Relaxed structures: P-62m NaO(10-10) on Fm-3m SrO(100)

3 cells of NaO(10-10) on 6 of SrO(100), with [1-213] along [011]; the film is strained by +2.1% and −3.4% in the plane and +0.6% along its normal. The learned potential PET-MAD placed the film on the substrate, for up to three pairs of terminations. DFT then relaxed up to 6 Å on each side of the interface, with the rest of the substrate held and the rest of the film rigid, and the same atoms of each slab alone.

The strained slab of P-62m NaO(10-10) alone (72 Na and 72 O atoms), relaxed in r2SCAN+rVV10:
144
Lattice="7.2816 0 0 0 10.9224 0 0 0 33.6" pbc="T T F"
Na 1.817 4.936 6.606
Na 4.662 1.884 6.703
O 0.73 7.125 6.838
Na 1.856 9.073 7.153
Na 6.226 5.827 7.348
O 7.279 3.829 7.437
O 4.842 10.75 7.402
O 6.611 2.47 7.462
Na 6.118 8.877 7.51
O 3.99 9.499 7.462
O 2.047 6.844 7.58
Na 1.402 1.881 7.707
O 3.203 3.256 7.884
Na 5.469 3.598 9.041
Na 3.677 7.73 9.007
Na 6.258 0.626 9.069
O 0.396 9.619 9.075
O 1.176 10.92 9.103
Na 3.435 10.918 9.126
O 5.038 5.871 9.22
O 2.989 2.68 9.288
Na 1.333 4.319 9.253
O 5.854 7.15 9.257
Na 0.786 7.354 9.265
Na 1.172 1.683 10.73
Na 5.981 8.943 10.724
Na 3.562 5.308 10.775
O 6.274 2.314 10.903
O 7.147 3.565 10.911
O 1.431 5.932 10.95
O 2.298 7.195 10.952
O 3.864 9.611 10.969
O 4.756 10.858 10.954
Na 6.381 5.859 11.115
Na 1.571 9.577 11.082
Na 4.037 2.179 11.229
Na 6.39 0.449 12.541
Na 1.536 4.09 12.541
Na 3.963 7.731 12.541
O 1.409 0.492 12.713
O 2.33 1.72 12.71
O 3.836 4.133 12.713
O 4.757 5.361 12.71
O 6.263 7.774 12.713
O 7.184 9.002 12.71
Na 5.996 3.47 12.886
Na 1.142 7.111 12.886
Na 3.569 10.751 12.886
O 5.094 0.467 14.485
O 5.925 1.737 14.484
Na 0.911 1.832 14.485
Na 3.732 2.432 14.484
O 0.239 4.108 14.485
O 1.071 5.378 14.484
Na 3.338 5.473 14.485
Na 6.159 6.073 14.484
O 2.667 7.748 14.485
O 3.498 9.019 14.484
Na 5.766 9.114 14.485
Na 1.305 9.714 14.484
Na 5.996 3.468 16.084
Na 1.142 7.109 16.084
Na 3.569 10.749 16.084
O 1.409 0.492 16.255
O 2.331 1.72 16.261
O 3.836 4.133 16.255
O 4.758 5.361 16.261
O 6.263 7.774 16.255
O 7.185 9.002 16.261
Na 6.391 0.447 16.427
Na 1.536 4.088 16.427
Na 3.964 7.729 16.427
Na 3.963 2.27 17.859
Na 6.39 5.911 17.859
Na 1.536 9.551 17.859
O 6.263 2.313 18.031
O 7.184 3.541 18.029
O 1.409 5.954 18.031
O 2.33 7.182 18.029
O 3.836 9.594 18.031
O 4.757 10.822 18.029
Na 1.142 1.649 18.204
Na 3.569 5.29 18.204
Na 5.996 8.931 18.204
Na 3.338 0.012 19.803
Na 6.159 0.612 19.802
O 2.667 2.287 19.803
O 3.498 3.558 19.802
Na 5.766 3.652 19.803
Na 1.305 4.253 19.802
O 5.094 5.928 19.803
O 5.925 7.199 19.802
Na 0.911 7.293 19.803
Na 3.732 7.893 19.802
O 0.239 9.569 19.803
O 1.071 10.839 19.802
Na 1.142 1.647 21.402
Na 3.569 5.288 21.402
Na 5.996 8.929 21.402
O 6.263 2.313 21.573
O 7.185 3.54 21.579
O 1.409 5.954 21.573
O 2.331 7.181 21.579
O 3.836 9.594 21.573
O 4.758 10.822 21.579
Na 3.964 2.268 21.745
Na 6.391 5.909 21.745
Na 1.536 9.55 21.745
Na 6.396 0.448 23.177
Na 1.541 4.089 23.177
Na 3.968 7.73 23.177
O 1.435 0.474 23.316
O 2.318 1.725 23.326
O 3.862 4.115 23.316
O 4.746 5.366 23.326
O 6.29 7.756 23.316
O 7.173 9.007 23.326
Na 6.002 3.473 23.538
Na 1.148 7.113 23.538
Na 3.575 10.754 23.538
Na 0.903 1.828 25.058
Na 3.723 2.438 25.131
Na 3.33 5.469 25.058
Na 6.15 6.079 25.131
Na 5.758 9.11 25.058
Na 1.295 9.719 25.131
O 5.125 0.437 25.197
O 5.912 1.738 25.227
O 0.271 4.078 25.197
O 1.057 5.378 25.227
O 2.698 7.719 25.197
O 3.485 9.019 25.227
Na 5.903 3.541 26.744
Na 1.048 7.182 26.744
Na 3.476 10.823 26.744
O 1.424 0.52 26.753
O 2.292 1.754 26.83
O 3.852 4.161 26.753
O 4.719 5.394 26.83
O 6.279 7.802 26.753
O 7.146 9.035 26.83
Na 6.596 0.242 27.001
Na 1.742 3.883 27.001
Na 4.169 7.523 27.001
